Relaxed structures: MnPt3Sb8

One point defect at a time was put into MnPt3Sb8: Sb vacancy (next to 3 Pt and 1 Sb); H interstitial. The perfect cell has 24 atoms. Its lattice was held, and the atoms relaxed.

MnPt3Sb8 (R-3), spin-polarized, not the ground state, relaxed in r2SCAN:
{"group": "R-3", "cell": {"a": 9.253, "c": 11.273}, "sites": [["Mn", "3a", 0, 0, 0], ["Pt", "9e", 0, 0.5, 0], ["Sb", "6c", 0, 0, 0.3748], ["Sb", "18f", 0.0004, 0.7475, 0.8748]]}

A neutral Sb vacancy (next to 3 Pt and 1 Sb) in MnPt3Sb8 (R-3), 24-atom cell, spin-polarized, not the ground state, relaxed in PBEsol:
{"group": "R3", "cell": {"a": 9.143, "c": 22.253}, "sites": [["Mn", "3a", 0, 0, 0.002], ["Mn", "3a", 0, 0, 0.5046], ["Pt", "9b", 0.0044, 0.5037, 0.0001], ["Pt", "9b", 0.0077, 0.4978, 0.5001], ["Sb", "3a", 0, 0, 0.2973], ["Sb", "3a", 0, 0, 0.6853], ["Sb", "3a", 0, 0, 0.8133], ["Sb", "9b", 0.0033, 0.2432, 0.439], ["Sb", "9b", 0.0812, 0.6753, 0.2274], ["Sb", "9b", 0.0878, 0.6684, 0.7307], ["Sb", "9b", 0.0886, 0.4178, 0.6063]]}

A neutral Sb vacancy (next to 3 Pt and 1 Sb) in MnPt3Sb8 (R-3), 24-atom cell, spin-polarized, not the ground state, relaxed in r2SCAN:
{"group": "R3", "cell": {"a": 9.253, "c": 22.545}, "sites": [["Mn", "3a", 0, 0, 0.0009], ["Mn", "3a", 0, 0, 0.5023], ["Pt", "9b", 0.0027, 0.5025, 0.9999], ["Pt", "9b", 0.0105, 0.5016, 0.4994], ["Sb", "3a", 0, 0, 0.3079], ["Sb", "3a", 0, 0, 0.6864], ["Sb", "3a", 0, 0, 0.8131], ["Sb", "9b", 0.0001, 0.7503, 0.065], ["Sb", "9b", 0.0019, 0.2496, 0.4376], ["Sb", "9b", 0.0781, 0.6734, 0.2285], ["Sb", "9b", 0.0848, 0.4125, 0.6039]]}

A neutral H interstitial in MnPt3Sb8 (R-3), 24-atom cell, spin-polarized, not the ground state, relaxed in PBEsol:
25
Lattice="0 -5.2789 -7.4175 4.5716 -2.6394 7.4175 -4.5716 -2.6394 7.4175" pbc="T T T"
Mn 0 -5.279 -7.384
H 0.002 -5.277 -5.827
Sb 0 -5.279 -3.317
Sb 0 -5.279 -0.518
Sb -2.265 -7.938 1.273
Sb 3.435 -5.912 1.273
Sb -1.17 -1.987 1.274
Sb 1.14 -7.246 2.282
Sb -2.274 -5.283 2.282
Sb 1.133 -3.308 2.282
Mn 0 -5.279 3.63
Sb -1.143 -7.227 4.997
Sb 2.258 -5.295 4.997
Sb -1.116 -3.315 4.997
Sb 1.1 -8.656 6.012
Sb -3.475 -4.543 6.012
Sb 2.374 -2.637 6.012
Pt -2.305 -6.569 7.334
Pt 2.27 -6.63 7.334
Pt 0.036 -2.638 7.334
Sb 0 -5.279 7.783
Sb 0 -5.279 10.602
Pt -0.005 -7.912 11.061
Pt -2.278 -3.958 11.061
Pt 2.283 -3.967 11.061

A neutral H interstitial in MnPt3Sb8 (R-3), 24-atom cell, spin-polarized, not the ground state, relaxed in r2SCAN:
25
Lattice="0 -5.3422 -7.5151 4.6265 -2.6711 7.5151 -4.6265 -2.6711 7.5151" pbc="T T T"
Mn 0 -5.342 -7.482
H 0.007 -5.336 -5.913
Sb 0 -5.343 -3.354
Sb 0 -5.343 -0.544
Sb -2.245 -8.017 1.332
Sb 3.438 -5.949 1.331
Sb -1.194 -2.06 1.332
Sb 1.188 -7.372 2.273
Sb -2.352 -5.356 2.273
Sb 1.162 -3.299 2.273
Mn -0.001 -5.343 3.672
Sb -1.168 -7.361 5.099
Sb 2.331 -5.345 5.099
Sb -1.165 -3.322 5.099
Sb 1.131 -8.706 6.055
Sb -3.479 -4.64 6.056
Sb 2.347 -2.681 6.055
Pt -2.331 -6.652 7.432
Pt 2.299 -6.706 7.432
Pt 0.031 -2.67 7.432
Sb 0 -5.342 7.903
Sb 0 -5.343 10.733
Pt -0.007 -8.007 11.207
Pt -2.304 -4.005 11.207
Pt 2.31 -4.016 11.207
